Relaxed structures from a DFT study of HCOOH adsorbed on Ru(10-15) precovered with 0.6 cymene per nm²

They can include metastable forms and reference structures, such as a clean host or a free molecule. Learned potentials proposed many of the starting structures, and made any amorphous part.

A slab (C11H16O2Ru100), relaxed in rev-vdW-DF2 with the first 50 atoms held:
129
Lattice="14.2115 0 0 -6.4626 11.9131 0 0 0 25" pbc="T T F"
Ru 7.378 0.919 6
Ru 6.086 3.301 6
Ru 4.793 5.684 6
Ru 3.501 8.067 6
Ru 2.208 10.449 6
Ru 0.273 0.148 6.134
Ru -1.02 2.53 6.134
Ru -2.312 4.913 6.134
Ru -3.605 7.296 6.134
Ru -4.897 9.678 6.134
Ru 4.793 1.058 6.803
Ru 3.501 3.441 6.803
Ru 2.208 5.824 6.803
Ru 0.916 8.206 6.803
Ru -0.377 10.589 6.803
Ru 11.899 0.287 6.937
Ru 10.607 2.67 6.937
Ru 9.314 5.053 6.937
Ru 8.022 7.435 6.937
Ru 6.729 9.818 6.937
Ru 2.208 1.198 7.607
Ru 0.916 3.581 7.607
Ru -0.377 5.963 7.607
Ru -1.669 8.346 7.607
Ru -2.962 10.729 7.607
Ru 9.314 0.427 7.741
Ru 8.022 2.81 7.741
Ru 6.729 5.192 7.741
Ru 5.437 7.575 7.741
Ru 4.144 9.957 7.741
Ru -0.377 1.338 8.411
Ru -1.669 3.72 8.411
Ru -2.962 6.103 8.411
Ru -4.254 8.485 8.411
Ru -5.547 10.868 8.411
Ru 6.729 0.567 8.544
Ru 5.437 2.949 8.544
Ru 4.144 5.332 8.544
Ru 2.852 7.714 8.544
Ru 1.559 10.097 8.544
Ru 11.25 1.477 9.214
Ru 9.957 3.86 9.214
Ru 8.665 6.242 9.214
Ru 7.372 8.625 9.214
Ru 6.08 11.008 9.214
Ru 4.144 0.706 9.348
Ru 2.852 3.089 9.348
Ru 1.559 5.471 9.348
Ru 0.267 7.854 9.348
Ru -1.026 10.237 9.348
Ru 8.679 1.623 10.011
Ru 7.378 4 10.011
Ru 6.087 6.387 10.015
Ru 4.786 8.771 10.012
Ru 3.508 11.158 10.011
Ru 1.564 0.843 10.117
Ru 0.283 3.239 10.113
Ru -1.018 5.621 10.125
Ru -2.308 7.995 10.124
Ru -3.605 10.384 10.12
Ru 6.077 1.764 10.791
Ru 4.769 4.143 10.812
Ru 3.498 6.526 10.776
Ru 2.205 8.903 10.791
Ru 0.909 11.289 10.791
Ru 13.166 0.983 10.932
Ru 11.882 3.355 10.935
Ru 10.585 5.75 10.951
Ru 9.303 8.131 10.958
Ru 8.003 10.501 10.953
Ru 3.463 1.88 11.632
Ru 2.2 4.273 11.645
Ru -0.399 9.029 11.649
Ru -1.692 11.42 11.642
Ru 9.294 3.501 11.737
Ru 7.993 5.867 11.712
Ru 0.903 6.65 11.655
Ru 6.694 8.272 11.71
Ru 5.414 10.647 11.739
Ru 10.585 1.117 11.753
Ru 0.868 2.025 12.323
Ru -0.415 4.396 12.332
Ru -1.702 6.764 12.336
Ru -2.96 9.195 12.322
Ru -4.314 11.569 12.331
Ru 7.969 1.247 12.468
Ru 6.664 3.614 12.475
Ru 5.402 6.033 12.468
Ru 4.073 8.375 12.477
Ru 2.806 10.774 12.467
Ru 12.589 2.201 13.089
Ru 11.321 4.559 13.082
Ru 7.407 11.777 13.082
Ru 5.502 1.406 13.225
Ru 9.991 6.95 13.161
Ru 1.592 8.616 13.228
Ru 8.673 9.344 13.158
Ru 0.33 10.968 13.225
Ru 4.232 3.77 13.326
Ru 2.83 6.213 13.295
H -2.133 9.776 14.274
H 5.984 6.911 14.541
H 2.092 3.459 14.85
H 6.911 5.471 15.111
O 2.999 3.328 15.221
C 3.676 4.592 15.187
O 2.918 5.681 15.223
C 9.267 6.672 15.238
C 8.012 7.33 15.159
C 7.952 8.756 15.181
H -3.378 11.689 15.182
C 6.748 6.546 15.27
C -3.73 7.443 15.277
C -3.784 8.875 15.291
C -5.05 9.525 15.316
C -2.503 9.681 15.346
H 6.988 9.229 15.385
H 9.286 5.61 15.495
H -2.805 6.947 15.566
H -1.055 8.045 15.593
H -5.114 10.566 15.626
C -2.69 11.119 15.827
H -1.721 11.643 15.797
H 4.51 4.549 15.909
C -1.36 8.98 16.086
H -0.476 9.636 16.099
H 6.293 6.701 16.265
H -3.065 11.151 16.863
H -1.639 8.758 17.129

A slab (C11H16O2Ru100), relaxed in rev-vdW-DF2 with the first 50 atoms held:
129
Lattice="14.2115 0 0 -6.4626 11.9131 0 0 0 25" pbc="T T F"
Ru 7.378 0.919 6
Ru 6.086 3.301 6
Ru 4.793 5.684 6
Ru 3.501 8.067 6
Ru 2.208 10.449 6
Ru 0.273 0.148 6.134
Ru -1.02 2.53 6.134
Ru -2.312 4.913 6.134
Ru -3.605 7.296 6.134
Ru -4.897 9.678 6.134
Ru 4.793 1.058 6.803
Ru 3.501 3.441 6.803
Ru 2.208 5.824 6.803
Ru 0.916 8.206 6.803
Ru -0.377 10.589 6.803
Ru 11.899 0.287 6.937
Ru 10.607 2.67 6.937
Ru 9.314 5.053 6.937
Ru 8.022 7.435 6.937
Ru 6.729 9.818 6.937
Ru 2.208 1.198 7.607
Ru 0.916 3.581 7.607
Ru -0.377 5.963 7.607
Ru -1.669 8.346 7.607
Ru -2.962 10.729 7.607
Ru 9.314 0.427 7.741
Ru 8.022 2.81 7.741
Ru 6.729 5.192 7.741
Ru 5.437 7.575 7.741
Ru 4.144 9.957 7.741
Ru -0.377 1.338 8.411
Ru -1.669 3.72 8.411
Ru -2.962 6.103 8.411
Ru -4.254 8.485 8.411
Ru -5.547 10.868 8.411
Ru 6.729 0.567 8.544
Ru 5.437 2.949 8.544
Ru 4.144 5.332 8.544
Ru 2.852 7.714 8.544
Ru 1.559 10.097 8.544
Ru 11.25 1.477 9.214
Ru 9.957 3.86 9.214
Ru 8.665 6.242 9.214
Ru 7.372 8.625 9.214
Ru 6.08 11.008 9.214
Ru 4.144 0.706 9.348
Ru 2.852 3.089 9.348
Ru 1.559 5.471 9.348
Ru 0.267 7.854 9.348
Ru -1.026 10.237 9.348
Ru 8.672 1.62 10.008
Ru 7.377 4.002 10.011
Ru 6.09 6.386 10.012
Ru 4.795 8.768 10.008
Ru 3.503 11.151 10.011
Ru 1.568 0.851 10.126
Ru 0.274 3.236 10.126
Ru -1.017 5.618 10.114
Ru -2.305 8 10.125
Ru -3.603 10.384 10.119
Ru 6.08 1.758 10.796
Ru 4.79 4.143 10.796
Ru 3.498 6.524 10.796
Ru 2.207 8.907 10.796
Ru 0.913 11.289 10.797
Ru 11.888 3.366 10.949
Ru 8.02 10.521 10.93
Ru 13.177 0.975 10.957
Ru 10.596 5.744 10.951
Ru 9.3 8.126 10.954
Ru 3.476 1.889 11.646
Ru 2.182 4.271 11.649
Ru 0.896 6.654 11.65
Ru -0.393 9.037 11.643
Ru -1.689 11.415 11.649
Ru 10.591 1.108 11.704
Ru 9.287 3.488 11.722
Ru 8.006 5.875 11.714
Ru 6.704 8.247 11.721
Ru 5.405 10.656 11.715
Ru 0.848 2.051 12.335
Ru -0.412 4.417 12.328
Ru -1.682 6.82 12.33
Ru -2.982 9.149 12.323
Ru -4.229 11.58 12.337
Ru 7.964 1.241 12.473
Ru 6.678 3.621 12.475
Ru 5.384 6.008 12.476
Ru 4.094 8.387 12.474
Ru 2.801 10.769 12.473
Ru 12.601 2.246 13.121
Ru 11.273 4.576 13.144
Ru 10.033 6.973 13.109
Ru 8.713 9.338 13.137
Ru 5.489 1.435 13.237
Ru 4.192 3.814 13.232
Ru 2.905 6.196 13.237
Ru 1.61 8.584 13.236
Ru 0.315 10.964 13.235
Ru 7.443 11.744 13.157
H 8.674 6.229 14.423
C 11 3.287 14.829
H 5.948 9.483 14.922
C -4.809 11.144 14.937
H -3.816 11.617 14.911
O 11.827 2.272 15.001
C 6.932 9.954 15.005
H 9.936 3.13 15.063
C 0.52 0.092 15.204
H 1.586 1.974 15.221
C 8.067 9.086 15.207
C -4.861 9.727 15.181
C 6.986 11.366 15.243
O 11.427 4.546 15.401
C 8.91 6.682 15.435
H 6.874 7.34 15.373
H 9.941 7.088 15.5
H -3.946 9.214 15.482
H -1.817 4.475 15.552
H 6.093 11.907 15.562
C 0.79 1.455 15.781
H -0.112 2.078 15.773
C 7.832 7.706 15.791
H 8.895 5.808 16.103
H 1.134 1.35 16.826
C 7.679 7.828 17.318
H 6.89 8.549 17.577
H 7.415 6.856 17.76
H 8.619 8.171 17.777

A slab (C11H16O2Ru100), relaxed in rev-vdW-DF2 with the first 50 atoms held:
129
Lattice="14.2115 0 0 -6.4626 11.9131 0 0 0 25" pbc="T T F"
Ru 7.378 0.919 6
Ru 6.086 3.301 6
Ru 4.793 5.684 6
Ru 3.501 8.067 6
Ru 2.208 10.449 6
Ru 0.273 0.148 6.134
Ru -1.02 2.53 6.134
Ru -2.312 4.913 6.134
Ru -3.605 7.296 6.134
Ru -4.897 9.678 6.134
Ru 4.793 1.058 6.803
Ru 3.501 3.441 6.803
Ru 2.208 5.824 6.803
Ru 0.916 8.206 6.803
Ru -0.377 10.589 6.803
Ru 11.899 0.287 6.937
Ru 10.607 2.67 6.937
Ru 9.314 5.053 6.937
Ru 8.022 7.435 6.937
Ru 6.729 9.818 6.937
Ru 2.208 1.198 7.607
Ru 0.916 3.581 7.607
Ru -0.377 5.963 7.607
Ru -1.669 8.346 7.607
Ru -2.962 10.729 7.607
Ru 9.314 0.427 7.741
Ru 8.022 2.81 7.741
Ru 6.729 5.192 7.741
Ru 5.437 7.575 7.741
Ru 4.144 9.957 7.741
Ru -0.377 1.338 8.411
Ru -1.669 3.72 8.411
Ru -2.962 6.103 8.411
Ru -4.254 8.485 8.411
Ru -5.547 10.868 8.411
Ru 6.729 0.567 8.544
Ru 5.437 2.949 8.544
Ru 4.144 5.332 8.544
Ru 2.852 7.714 8.544
Ru 1.559 10.097 8.544
Ru 11.25 1.477 9.214
Ru 9.957 3.86 9.214
Ru 8.665 6.242 9.214
Ru 7.372 8.625 9.214
Ru 6.08 11.008 9.214
Ru 4.144 0.706 9.348
Ru 2.852 3.089 9.348
Ru 1.559 5.471 9.348
Ru 0.267 7.854 9.348
Ru -1.026 10.237 9.348
Ru 8.67 1.614 10.011
Ru 7.378 4.002 10.017
Ru 6.079 6.386 10.016
Ru 4.799 8.775 10.007
Ru 3.509 11.153 10.01
Ru 1.573 0.851 10.11
Ru 0.272 3.233 10.121
Ru -1.018 5.61 10.121
Ru -2.311 8.001 10.121
Ru -3.6 10.377 10.123
Ru 6.083 1.761 10.78
Ru 4.782 4.14 10.774
Ru 3.495 6.512 10.788
Ru 2.202 8.906 10.788
Ru 0.908 11.291 10.792
Ru 13.175 0.972 10.934
Ru 7.999 10.515 10.934
Ru 11.877 3.366 10.95
Ru 10.599 5.749 10.956
Ru 9.296 8.118 10.953
Ru 3.479 1.901 11.635
Ru 2.175 4.273 11.627
Ru 0.894 6.649 11.641
Ru -0.404 9.044 11.645
Ru 10.582 1.118 11.74
Ru 9.29 3.485 11.709
Ru 7.986 5.887 11.709
Ru 6.703 8.257 11.741
Ru -1.69 11.419 11.651
Ru 5.419 10.647 11.753
Ru 0.886 2.017 12.326
Ru -0.412 4.379 12.334
Ru -1.666 6.811 12.323
Ru -3.02 9.186 12.334
Ru -4.297 11.556 12.331
Ru 7.962 1.227 12.469
Ru 6.688 3.635 12.47
Ru 5.383 6.014 12.479
Ru 4.098 8.384 12.465
Ru 2.809 10.774 12.467
Ru 12.609 2.172 13.082
Ru 8.699 9.392 13.082
Ru 7.418 11.735 13.087
Ru 11.286 4.565 13.159
Ru 9.967 6.958 13.157
Ru 1.623 8.584 13.22
Ru 0.337 10.937 13.232
Ru 5.455 1.386 13.257
Ru 2.856 6.259 13.253
Ru 4.178 3.777 13.354
H -0.838 7.395 14.276
H 3.381 4.959 14.381
H 7.301 4.493 14.534
H 8.231 3.05 15.095
C 4.777 3.085 15.158
C 10.585 4.269 15.238
C 9.325 4.918 15.152
C 9.253 6.344 15.175
H -2.097 9.295 15.191
O 5.417 1.984 15.27
C 8.068 4.123 15.258
C -2.419 5.05 15.276
C -2.483 6.481 15.291
C -3.755 7.122 15.315
C -1.207 7.293 15.347
H 8.286 6.808 15.382
H 10.611 3.207 15.493
H -1.488 4.56 15.559
H 0.253 5.667 15.59
H -3.826 8.161 15.63
C -1.403 8.728 15.834
H -0.438 9.259 15.805
C -0.06 6.597 16.086
H 0.82 7.259 16.101
O 4.482 3.698 16.321
H 7.612 4.268 16.253
H -1.778 8.752 16.87
H 4.815 3.122 17.047
H -0.338 6.37 17.128

A slab (C11H16O2Ru100), relaxed in rev-vdW-DF2 with the first 50 atoms held:
129
Lattice="14.2115 0 0 -6.4626 11.9131 0 0 0 25" pbc="T T F"
Ru 7.378 0.919 6
Ru 6.086 3.301 6
Ru 4.793 5.684 6
Ru 3.501 8.067 6
Ru 2.208 10.449 6
Ru 0.273 0.148 6.134
Ru -1.02 2.53 6.134
Ru -2.312 4.913 6.134
Ru -3.605 7.296 6.134
Ru -4.897 9.678 6.134
Ru 4.793 1.058 6.803
Ru 3.501 3.441 6.803
Ru 2.208 5.824 6.803
Ru 0.916 8.206 6.803
Ru -0.377 10.589 6.803
Ru 11.899 0.287 6.937
Ru 10.607 2.67 6.937
Ru 9.314 5.053 6.937
Ru 8.022 7.435 6.937
Ru 6.729 9.818 6.937
Ru 2.208 1.198 7.607
Ru 0.916 3.581 7.607
Ru -0.377 5.963 7.607
Ru -1.669 8.346 7.607
Ru -2.962 10.729 7.607
Ru 9.314 0.427 7.741
Ru 8.022 2.81 7.741
Ru 6.729 5.192 7.741
Ru 5.437 7.575 7.741
Ru 4.144 9.957 7.741
Ru -0.377 1.338 8.411
Ru -1.669 3.72 8.411
Ru -2.962 6.103 8.411
Ru -4.254 8.485 8.411
Ru -5.547 10.868 8.411
Ru 6.729 0.567 8.544
Ru 5.437 2.949 8.544
Ru 4.144 5.332 8.544
Ru 2.852 7.714 8.544
Ru 1.559 10.097 8.544
Ru 11.25 1.477 9.214
Ru 9.957 3.86 9.214
Ru 8.665 6.242 9.214
Ru 7.372 8.625 9.214
Ru 6.08 11.008 9.214
Ru 4.144 0.706 9.348
Ru 2.852 3.089 9.348
Ru 1.559 5.471 9.348
Ru 0.267 7.854 9.348
Ru -1.026 10.237 9.348
Ru 8.675 1.619 10.009
Ru 7.373 4.001 10.005
Ru 6.086 6.389 10.021
Ru 4.792 8.774 10.019
Ru 3.507 11.156 10.012
Ru 1.566 0.847 10.107
Ru 0.283 3.239 10.126
Ru -1.014 5.616 10.127
Ru -2.31 7.998 10.124
Ru -3.601 10.38 10.123
Ru 6.077 1.764 10.792
Ru 4.77 4.145 10.811
Ru 3.502 6.526 10.77
Ru 2.203 8.905 10.791
Ru 0.91 11.293 10.794
Ru 13.174 0.978 10.942
Ru 11.886 3.371 10.94
Ru 10.598 5.752 10.92
Ru 8.002 10.513 10.937
Ru 9.297 8.118 10.957
Ru 3.47 1.884 11.636
Ru 2.203 4.272 11.642
Ru -1.696 11.416 11.647
Ru 10.585 1.12 11.734
Ru 9.286 3.487 11.714
Ru 7.978 5.881 11.727
Ru 0.905 6.652 11.651
Ru 6.7 8.263 11.737
Ru -0.405 9.033 11.652
Ru 5.411 10.65 11.748
Ru 0.877 2.016 12.324
Ru -0.379 4.381 12.329
Ru -1.683 6.809 12.325
Ru -3 9.207 12.33
Ru -4.304 11.554 12.334
Ru 7.966 1.246 12.468
Ru 6.657 3.623 12.477
Ru 5.397 6.033 12.466
Ru 4.075 8.363 12.481
Ru 2.803 10.775 12.47
Ru 12.608 2.182 13.094
Ru 11.297 4.575 13.126
Ru 8.689 9.373 13.09
Ru 7.418 11.739 13.087
Ru 5.504 1.409 13.228
Ru 10.006 6.966 13.162
Ru 1.595 8.612 13.228
Ru 0.314 10.957 13.227
Ru 4.242 3.776 13.334
Ru 2.826 6.216 13.298
H 2.093 3.362 14.789
H 9.055 3.739 14.867
C 9.755 4.578 14.911
H 7.791 8.63 14.861
C 9.198 5.92 14.986
C -2.22 5.444 15.088
H 8.113 6.01 15.074
C -2.776 6.797 15.054
O 2.986 3.297 15.212
C 3.588 4.594 15.176
O 2.773 5.639 15.212
H -2.079 7.629 15.196
C 11.118 4.322 15.259
H -1.152 5.338 15.299
C 10.046 7.028 15.323
H 12.606 2.742 15.403
H 10.887 2.187 15.487
H -3.999 9.106 15.727
C 11.582 2.991 15.775
H 4.431 4.6 15.887
C 8.129 8.601 15.931
C 9.607 8.256 16.097
H 7.476 7.844 16.395
H 7.897 9.575 16.381
H 11.664 2.991 16.877
C -4.279 8.051 17.588
H -3.207 7.854 17.738
H 9.367 7.197 17.992
H -4.548 8.946 18.167

A slab (C10H14Ru100), relaxed in rev-vdW-DF2 with the first 50 atoms held:
124
Lattice="14.2115 0 0 -6.4626 11.9131 0 0 0 25" pbc="T T F"
Ru 7.378 0.919 6
Ru 6.086 3.301 6
Ru 4.793 5.684 6
Ru 3.501 8.067 6
Ru 2.208 10.449 6
Ru 0.273 0.148 6.134
Ru -1.02 2.53 6.134
Ru -2.312 4.913 6.134
Ru -3.605 7.296 6.134
Ru -4.897 9.678 6.134
Ru 4.793 1.058 6.803
Ru 3.501 3.441 6.803
Ru 2.208 5.824 6.803
Ru 0.916 8.206 6.803
Ru -0.377 10.589 6.803
Ru 11.899 0.287 6.937
Ru 10.607 2.67 6.937
Ru 9.314 5.053 6.937
Ru 8.022 7.435 6.937
Ru 6.729 9.818 6.937
Ru 2.208 1.198 7.607
Ru 0.916 3.581 7.607
Ru -0.377 5.963 7.607
Ru -1.669 8.346 7.607
Ru -2.962 10.729 7.607
Ru 9.314 0.427 7.741
Ru 8.022 2.81 7.741
Ru 6.729 5.192 7.741
Ru 5.437 7.575 7.741
Ru 4.144 9.957 7.741
Ru -0.377 1.338 8.411
Ru -1.669 3.72 8.411
Ru -2.962 6.103 8.411
Ru -4.254 8.485 8.411
Ru -5.547 10.868 8.411
Ru 6.729 0.567 8.544
Ru 5.437 2.949 8.544
Ru 4.144 5.332 8.544
Ru 2.852 7.714 8.544
Ru 1.559 10.097 8.544
Ru 11.25 1.477 9.214
Ru 9.957 3.86 9.214
Ru 8.665 6.242 9.214
Ru 7.372 8.625 9.214
Ru 6.08 11.008 9.214
Ru 4.144 0.706 9.348
Ru 2.852 3.089 9.348
Ru 1.559 5.471 9.348
Ru 0.267 7.854 9.348
Ru -1.026 10.237 9.348
Ru 8.674 1.623 10.013
Ru 7.382 4.002 10.012
Ru 6.086 6.384 10.009
Ru 4.791 8.768 10.006
Ru 3.502 11.155 10.012
Ru 1.569 0.847 10.121
Ru 0.279 3.233 10.121
Ru -1.014 5.618 10.111
Ru -2.308 8 10.124
Ru -3.602 10.379 10.123
Ru 6.079 1.758 10.797
Ru 4.787 4.143 10.797
Ru 3.495 6.525 10.798
Ru 2.203 8.905 10.798
Ru 0.912 11.288 10.797
Ru 11.875 3.362 10.936
Ru 10.591 5.745 10.939
Ru 9.299 8.131 10.946
Ru 8.017 10.521 10.933
Ru 13.173 0.967 10.951
Ru 3.474 1.893 11.65
Ru 2.187 4.275 11.647
Ru -0.399 9.034 11.65
Ru -1.697 11.413 11.649
Ru 10.588 1.118 11.738
Ru 9.292 3.499 11.745
Ru 7.998 5.881 11.718
Ru 0.894 6.653 11.651
Ru 6.699 8.246 11.711
Ru 5.404 10.655 11.716
Ru 0.866 2.05 12.322
Ru -0.421 4.41 12.326
Ru -1.707 6.777 12.333
Ru -2.987 9.146 12.331
Ru -4.237 11.584 12.332
Ru 7.967 1.241 12.474
Ru 6.675 3.625 12.474
Ru 5.384 6.01 12.475
Ru 4.09 8.387 12.473
Ru 2.8 10.771 12.474
Ru 12.583 2.245 13.083
Ru 11.3 4.572 13.086
Ru 10.018 6.951 13.112
Ru 8.699 9.34 13.13
Ru 5.485 1.432 13.236
Ru 4.194 3.813 13.236
Ru 2.905 6.199 13.237
Ru 1.608 8.586 13.237
Ru 0.309 10.965 13.234
Ru 7.421 11.758 13.17
H 8.752 6.237 14.508
H 5.886 9.344 14.81
C 6.821 9.896 14.941
C -5.051 11.327 15.025
H -4.107 11.889 15.028
C 8.019 9.129 15.18
C -4.972 9.889 15.173
C 6.737 11.302 15.187
C 0.204 0.147 15.282
H 1.087 2.116 15.426
H 6.934 7.322 15.405
H 5.771 11.75 15.428
C 9.003 6.778 15.472
H 10.005 7.258 15.456
H -4.022 9.46 15.499
H -0.677 2.088 15.673
C 7.871 7.753 15.806
C 0.259 1.533 15.859
H 9.072 5.954 16.199
H 0.409 1.485 16.953
C 7.717 7.91 17.33
H 6.891 8.596 17.571
H 7.505 6.939 17.8
H 8.638 8.316 17.776
